Relaxed structures: P42/mnm MgSb2O6(100) on F-43m CdTe(100)

2 cells of MgSb2O6(100) on 4 of CdTe(100), with [001] along [01-1]; the film is strained by −0.2% and −0.8% in the plane and +0.7% along its normal. The learned potential PET-MAD placed the film on the substrate, for up to three pairs of terminations. DFT then relaxed up to 6 Å on each side of the interface, with the rest of the substrate held and the rest of the film rigid, and the same atoms of each slab alone.

The interface (28 Cd, 16 Mg, 96 O, 32 Sb and 28 Te atoms), relaxed in r2SCAN+rVV10:
200
Lattice="0 9.2304 0 -9.2304 0 0 0 0 53.76" pbc="T T F"
Cd -6.926 2.304 6.821
Cd -2.311 6.919 6.821
Te -4.296 2.308 6.853
Te -0.323 2.311 6.857
Te -8.912 6.923 6.853
Te -4.938 6.926 6.857
Cd -4.615 0.003 8.537
Cd 0 0.001 8.533
Cd -4.615 4.616 8.533
Cd 0 4.618 8.537
Te -6.925 0.015 10.183
Te -6.922 4.602 10.183
Te -2.309 4.63 10.183
Te -2.307 9.217 10.183
Cd -6.923 2.308 11.808
Cd -2.308 2.308 11.808
Cd -6.923 6.923 11.808
Cd -2.308 6.923 11.808
Te -4.615 2.308 13.44
Te 0 2.308 13.44
Te -4.615 6.923 13.44
Te 0 6.923 13.44
Cd -4.615 0 15.072
Cd 0 0 15.072
Cd -4.615 4.615 15.072
Cd 0 4.615 15.072
Te -6.923 0 16.703
Te -2.308 0 16.703
Te -6.923 4.615 16.703
Te -2.308 4.615 16.703
Cd -6.923 2.308 18.335
Cd -2.308 2.308 18.335
Cd -6.923 6.923 18.335
Cd -2.308 6.923 18.335
Te -4.615 2.308 19.967
Te 0 2.308 19.967
Te -4.615 6.923 19.967
Te 0 6.923 19.967
Cd -4.615 0 21.599
Cd 0 0 21.599
Cd -4.615 4.615 21.599
Cd 0 4.615 21.599
Te -2.327 0.022 23.209
Te -6.94 4.615 23.197
Te -2.29 4.675 23.238
Te -6.9 9.186 23.253
Cd -7.1 2.323 24.84
Cd -2.478 2.324 24.85
Cd -6.924 6.843 24.903
Cd -2.297 7.001 24.894
Te -0.148 1.871 26.413
Te -4.77 2.85 26.385
Te -9.182 7.168 26.546
Te -4.557 6.755 26.578
Cd -5.005 0.235 27.008
Cd -0.396 4.486 27.016
O -2.682 0.711 28.214
O -7.258 4.167 28.218
O -6.837 0.719 28.374
O -2.236 4.145 28.369
O -6.704 7.052 28.647
O -2.081 7.093 28.651
Mg -7.656 2.433 29.221
Mg -3.07 2.456 29.223
Sb -3.056 5.54 29.367
Sb -7.647 8.592 29.421
Sb -7.641 5.526 29.453
Sb -3.017 8.602 29.481
O -8.755 0.855 30.179
O -4.152 4.049 30.17
O -8.708 7.051 30.198
O -4.095 7.09 30.2
O -4.135 0.85 30.275
O -8.76 4.055 30.252
O -1.732 2.439 30.839
O -6.346 2.46 30.844
O -6.363 5.477 30.902
O -1.814 5.491 30.903
O -6.414 8.643 30.935
O -1.735 8.663 30.916
Sb -5.426 0.911 31.747
Sb -0.776 0.931 31.744
Sb -5.397 3.985 31.735
Sb -0.823 4.005 31.728
Mg -5.396 7.07 31.772
Mg -0.787 7.06 31.766
O -9.114 2.468 32.596
O -4.498 2.453 32.601
O -4.444 5.473 32.635
O -9.055 8.665 32.633
O -9.079 5.479 32.651
O -4.462 8.658 32.658
O -6.771 0.886 33.194
O -2.146 0.876 33.184
O -6.763 4.034 33.181
O -2.159 4.025 33.188
O -6.808 7.066 33.221
O -2.194 7.07 33.219
Mg -7.708 2.454 34.089
Mg -3.093 2.454 34.089
Sb -7.707 5.52 34.091
Sb -3.092 5.52 34.091
Sb -7.708 8.617 34.088
Sb -3.092 8.617 34.088
O -8.624 0.874 35.011
O -4.009 0.874 35.011
O -8.625 4.034 35.014
O -4.009 4.034 35.014
O -8.59 7.071 34.982
O -3.975 7.071 34.982
O -6.282 2.456 35.538
O -1.667 2.456 35.538
O -6.314 5.49 35.505
O -1.699 5.49 35.505
O -6.317 8.65 35.507
O -1.702 8.65 35.507
Sb -5.399 0.905 36.429
Sb -0.784 0.905 36.429
Sb -5.401 4.001 36.432
Sb -0.786 4.001 36.432
Mg -5.401 7.069 36.431
Mg -0.785 7.069 36.431
O -9.13 2.451 37.321
O -4.515 2.451 37.321
O -9.1 5.487 37.358
O -4.485 5.487 37.358
O -9.098 8.647 37.354
O -4.483 8.647 37.354
O -6.789 0.873 37.847
O -2.173 0.873 37.847
O -6.794 4.032 37.845
O -2.179 4.032 37.845
O -6.822 7.066 37.88
O -2.207 7.066 37.88
Mg -7.708 2.454 38.771
Mg -3.093 2.454 38.771
Sb -7.707 5.52 38.772
Sb -3.092 5.52 38.772
Sb -7.708 8.617 38.77
Sb -3.092 8.617 38.77
O -8.624 0.874 39.693
O -4.009 0.874 39.693
O -8.625 4.034 39.696
O -4.009 4.034 39.696
O -8.59 7.071 39.663
O -3.975 7.071 39.663
O -6.282 2.456 40.219
O -1.667 2.456 40.219
O -6.314 5.49 40.187
O -1.699 5.49 40.187
O -6.317 8.65 40.188
O -1.702 8.65 40.188
Sb -5.399 0.905 41.111
Sb -0.784 0.905 41.111
Sb -5.401 4.001 41.114
Sb -0.786 4.001 41.114
Mg -5.401 7.069 41.113
Mg -0.785 7.069 41.113
O -9.113 2.454 41.983
O -4.498 2.454 41.983
O -9.084 5.492 42.026
O -4.468 5.492 42.026
O -9.082 8.646 42.025
O -4.467 8.646 42.025
O -6.761 0.868 42.564
O -2.145 0.868 42.564
O -6.766 4.038 42.561
O -2.15 4.038 42.561
O -6.816 7.068 42.597
O -2.2 7.068 42.597
Mg -7.685 2.454 43.44
Mg -3.069 2.454 43.44
Sb -7.724 5.526 43.47
Sb -3.109 5.526 43.47
Sb -7.723 8.611 43.469
Sb -3.107 8.611 43.469
O -8.687 0.903 44.31
O -4.072 0.903 44.31
O -8.686 4.003 44.312
O -4.071 4.003 44.312
O -8.668 7.068 44.351
O -4.052 7.068 44.351
O -6.46 5.463 44.976
O -1.845 5.463 44.976
O -6.46 8.674 44.979
O -1.845 8.674 44.979
O -6.418 2.451 45.088
O -1.803 2.451 45.088
Sb -5.314 0.897 45.809
Sb -0.699 0.897 45.809
Sb -5.317 4.007 45.807
Sb -0.701 4.007 45.807
Mg -5.361 7.068 45.943
Mg -0.746 7.068 45.943
O -9.185 2.453 46.781
O -4.57 2.453 46.781
O -4.802 5.409 46.914
O -0.187 5.409 46.914
O -4.793 8.725 46.912
O -0.178 8.725 46.912

The strained slab of P42/mnm MgSb2O6(100) alone (16 Mg, 96 O and 32 Sb atoms), relaxed in r2SCAN+rVV10:
144
Lattice="0 9.2304 0 -9.2304 0 0 0 0 32" pbc="T T F"
O -7.101 0.797 6.696
O -2.486 0.797 6.696
O -7.101 4.136 6.697
O -2.486 4.136 6.697
O -6.846 7.082 6.858
O -2.231 7.082 6.858
Mg -7.663 2.467 7.663
Mg -3.048 2.467 7.663
Sb -7.613 5.531 7.804
Sb -2.998 5.531 7.804
Sb -7.614 8.632 7.804
Sb -2.998 8.632 7.804
O -8.718 7.082 8.519
O -4.103 7.082 8.519
O -8.756 0.852 8.643
O -4.141 0.852 8.643
O -8.756 4.082 8.643
O -4.141 4.082 8.643
O -6.345 2.467 9.26
O -1.73 2.467 9.26
O -6.373 5.524 9.299
O -1.758 5.524 9.299
O -6.374 8.64 9.298
O -1.758 8.64 9.298
Sb -5.406 0.925 10.139
Sb -0.791 0.925 10.139
Sb -5.406 4.009 10.14
Sb -0.791 4.009 10.14
Mg -5.371 7.082 10.162
Mg -0.756 7.082 10.162
O -9.115 2.467 11.008
O -4.5 2.467 11.008
O -9.066 5.496 11.053
O -4.45 5.496 11.053
O -9.066 8.668 11.051
O -4.45 8.668 11.051
O -6.765 0.887 11.581
O -2.15 0.887 11.581
O -6.765 4.046 11.581
O -2.15 4.046 11.581
O -6.799 7.081 11.62
O -2.184 7.081 11.62
Mg -7.701 2.467 12.49
Mg -3.085 2.467 12.49
Sb -7.699 5.533 12.491
Sb -3.084 5.533 12.491
Sb -7.7 8.63 12.489
Sb -3.085 8.63 12.489
O -8.616 0.887 13.412
O -4.001 0.887 13.412
O -8.617 4.047 13.415
O -4.002 4.047 13.415
O -8.583 7.084 13.382
O -3.967 7.084 13.382
O -6.275 2.469 13.938
O -1.66 2.469 13.938
O -6.307 5.503 13.905
O -1.692 5.503 13.905
O -6.31 8.663 13.907
O -1.694 8.663 13.907
Sb -5.391 0.918 14.83
Sb -0.776 0.918 14.83
Sb -5.394 4.014 14.833
Sb -0.778 4.014 14.833
Mg -5.393 7.082 14.831
Mg -0.778 7.082 14.831
O -9.123 2.464 15.721
O -4.507 2.464 15.721
O -9.093 5.5 15.758
O -4.477 5.5 15.758
O -9.09 8.66 15.754
O -4.475 8.66 15.754
O -6.781 0.885 16.247
O -2.166 0.885 16.247
O -6.787 4.045 16.245
O -2.171 4.045 16.245
O -6.815 7.079 16.28
O -2.2 7.079 16.28
Mg -7.701 2.467 17.171
Mg -3.085 2.467 17.171
Sb -7.699 5.533 17.173
Sb -3.084 5.533 17.173
Sb -7.7 8.63 17.17
Sb -3.085 8.63 17.17
O -8.616 0.887 18.093
O -4.001 0.887 18.093
O -8.617 4.047 18.096
O -4.002 4.047 18.096
O -8.583 7.084 18.064
O -3.967 7.084 18.064
O -6.275 2.469 18.62
O -1.66 2.469 18.62
O -6.307 5.503 18.587
O -1.692 5.503 18.587
O -6.31 8.663 18.588
O -1.694 8.663 18.588
Sb -5.391 0.918 19.511
Sb -0.776 0.918 19.511
Sb -5.394 4.014 19.514
Sb -0.778 4.014 19.514
Mg -5.393 7.082 19.513
Mg -0.778 7.082 19.513
O -9.106 2.466 20.384
O -4.49 2.466 20.384
O -9.076 5.505 20.427
O -4.461 5.505 20.427
O -9.074 8.659 20.425
O -4.459 8.659 20.425
O -6.753 0.881 20.964
O -2.138 0.881 20.964
O -6.758 4.051 20.962
O -2.143 4.051 20.962
O -6.808 7.081 20.998
O -2.193 7.081 20.998
Mg -7.677 2.466 21.84
Mg -3.062 2.466 21.84
Sb -7.716 5.539 21.87
Sb -3.101 5.539 21.87
Sb -7.715 8.623 21.87
Sb -3.1 8.623 21.87
O -8.68 0.916 22.71
O -4.064 0.916 22.71
O -8.679 4.016 22.713
O -4.064 4.016 22.713
O -8.66 7.081 22.751
O -4.045 7.081 22.751
O -6.452 5.475 23.377
O -1.837 5.475 23.377
O -6.453 8.687 23.379
O -1.838 8.687 23.379
O -6.41 2.464 23.489
O -1.795 2.464 23.489
Sb -5.306 0.91 24.209
Sb -0.691 0.91 24.209
Sb -5.309 4.019 24.207
Sb -0.694 4.019 24.207
Mg -5.354 7.081 24.343
Mg -0.738 7.081 24.343
O -9.178 2.466 25.181
O -4.562 2.466 25.181
O -4.794 5.421 25.314
O -0.179 5.421 25.314
O -4.785 8.738 25.312
O -0.17 8.738 25.312

The interface (28 Cd, 16 Mg, 96 O, 32 Sb and 28 Te atoms), relaxed in r2SCAN+rVV10:
200
Lattice="0 9.2304 0 -9.2304 0 0 0 0 56" pbc="T T F"
Te -0.024 2.299 6.897
Te -4.64 6.915 6.897
Cd -9.229 0.595 8.968
Cd -9.217 4.02 8.958
Cd -4.614 5.21 8.968
Cd -4.602 8.635 8.958
Te -6.919 0.006 10.482
Te -2.306 0.007 10.493
Te -6.921 4.622 10.493
Te -2.304 4.622 10.482
Cd -6.899 2.311 12.137
Cd -2.329 2.32 12.139
Cd -6.945 6.935 12.139
Cd -2.283 6.926 12.137
Te -4.615 2.308 13.759
Te 0 2.308 13.759
Te -4.615 6.923 13.759
Te 0 6.923 13.759
Cd -4.615 0 15.391
Cd 0 0 15.391
Cd -4.615 4.615 15.391
Cd 0 4.615 15.391
Te -6.923 0 17.023
Te -2.308 0 17.023
Te -6.923 4.615 17.023
Te -2.308 4.615 17.023
Cd -6.923 2.308 18.654
Cd -2.308 2.308 18.654
Cd -6.923 6.923 18.654
Cd -2.308 6.923 18.654
Te -4.615 2.308 20.286
Te 0 2.308 20.286
Te -4.615 6.923 20.286
Te 0 6.923 20.286
Cd -4.615 0 21.918
Cd 0 0 21.918
Cd -4.615 4.615 21.918
Cd 0 4.615 21.918
Te -6.923 0 23.55
Te -2.308 0 23.55
Te -6.923 4.615 23.55
Te -2.308 4.615 23.55
Cd -6.941 2.288 25.188
Cd -2.319 2.328 25.187
Cd -2.3 6.891 25.199
Cd -6.913 6.955 25.199
Te -4.643 2.82 26.748
Te -0.028 1.789 26.752
Te -9.189 6.354 26.795
Te -4.575 7.487 26.799
Cd -4.588 0.668 28.482
Cd -9.207 3.944 28.481
Cd -4.89 5.347 28.462
Cd -0.267 8.479 28.477
Te -7.21 0.391 29.454
Te -2.595 4.232 29.456
O -1.078 0.405 30.246
O -5.694 4.218 30.246
O -4.826 6.898 30.611
O -0.212 6.958 30.611
O -4.46 0.789 30.701
O -9.075 3.836 30.701
Mg -0.986 2.248 31.504
Mg -5.6 2.378 31.504
Sb -0.96 5.269 31.469
Sb -5.575 8.586 31.469
Sb -5.659 5.452 31.694
Sb -1.045 8.405 31.696
O -1.985 6.875 32.413
O -6.601 6.98 32.412
O -1.918 0.717 32.593
O -6.479 0.811 32.581
O -1.863 3.816 32.582
O -6.532 3.911 32.593
O -4.179 5.309 32.932
O -8.795 8.548 32.933
O -8.817 2.277 33.003
O -4.201 2.35 33.003
O -8.883 5.375 32.984
O -4.268 8.482 32.985
Sb -7.899 0.791 33.941
Sb -3.372 0.757 33.909
Sb -3.284 3.836 33.942
Sb -7.987 3.871 33.91
Mg -7.954 6.935 33.928
Mg -3.339 6.922 33.928
O -2.493 2.276 34.859
O -7.108 2.351 34.859
O -7.054 5.355 34.856
O -2.427 5.356 34.858
O -7.043 8.501 34.856
O -2.439 8.502 34.855
O -4.756 0.732 35.322
O -0.108 0.717 35.32
O -4.724 3.91 35.32
O -0.142 3.895 35.322
O -4.771 6.925 35.365
O -0.156 6.931 35.365
Mg -5.651 2.314 36.261
Mg -1.036 2.314 36.261
Sb -5.65 5.38 36.262
Sb -1.034 5.38 36.262
Sb -5.651 8.476 36.26
Sb -1.035 8.476 36.26
O -6.567 0.734 37.183
O -1.952 0.734 37.183
O -6.567 3.894 37.186
O -1.952 3.894 37.186
O -6.533 6.931 37.153
O -1.918 6.931 37.153
O -8.841 2.316 37.709
O -4.225 2.316 37.709
O -8.873 5.349 37.676
O -4.257 5.349 37.676
O -8.876 8.51 37.678
O -4.26 8.51 37.678
Sb -7.957 0.765 38.601
Sb -3.342 0.765 38.601
Sb -7.959 3.861 38.604
Sb -3.344 3.861 38.604
Mg -7.959 6.929 38.603
Mg -3.343 6.929 38.603
O -7.073 2.311 39.493
O -2.458 2.311 39.493
O -7.043 5.347 39.529
O -2.428 5.347 39.529
O -7.041 8.507 39.525
O -2.426 8.507 39.525
O -4.732 0.732 40.018
O -0.116 0.732 40.018
O -4.737 3.892 40.017
O -0.122 3.892 40.017
O -4.765 6.926 40.051
O -0.15 6.926 40.051
Mg -5.651 2.314 40.942
Mg -1.036 2.314 40.942
Sb -5.65 5.38 40.944
Sb -1.034 5.38 40.944
Sb -5.651 8.476 40.941
Sb -1.035 8.476 40.941
O -6.533 6.931 41.835
O -1.918 6.931 41.835
O -6.567 0.734 41.865
O -1.952 0.734 41.865
O -6.567 3.894 41.868
O -1.952 3.894 41.868
O -8.841 2.316 42.391
O -4.225 2.316 42.391
O -8.873 5.349 42.358
O -4.257 5.349 42.358
O -8.876 8.51 42.36
O -4.26 8.51 42.36
Sb -7.957 0.765 43.282
Sb -3.342 0.765 43.282
Sb -7.959 3.861 43.286
Sb -3.344 3.861 43.286
Mg -7.959 6.929 43.284
Mg -3.343 6.929 43.284
O -7.056 2.313 44.155
O -2.441 2.313 44.155
O -7.027 5.352 44.198
O -2.411 5.352 44.198
O -7.025 8.506 44.197
O -2.41 8.506 44.197
O -4.703 0.728 44.735
O -0.088 0.728 44.735
O -4.708 3.897 44.733
O -0.093 3.897 44.733
O -4.758 6.928 44.769
O -0.143 6.928 44.769
Mg -5.628 2.313 45.611
Mg -1.012 2.313 45.611
Sb -5.667 5.386 45.641
Sb -1.052 5.386 45.641
Sb -5.665 8.47 45.641
Sb -1.05 8.47 45.641
O -6.63 0.763 46.482
O -2.015 0.763 46.482
O -6.629 3.862 46.484
O -2.014 3.862 46.484
O -6.611 6.928 46.523
O -1.995 6.928 46.523
O -9.018 5.322 47.148
O -4.403 5.322 47.148
O -9.019 8.533 47.15
O -4.404 8.533 47.15
O -8.976 2.311 47.26
O -4.361 2.311 47.26
Sb -7.872 0.756 47.98
Sb -3.257 0.756 47.98
Sb -7.875 3.866 47.979
Sb -3.259 3.866 47.979
Mg -7.919 6.928 48.114
Mg -3.304 6.928 48.114
O -7.128 2.313 48.953
O -2.513 2.313 48.953
O -7.36 5.268 49.085
O -2.745 5.268 49.085
O -7.351 8.585 49.084
O -2.736 8.585 49.084
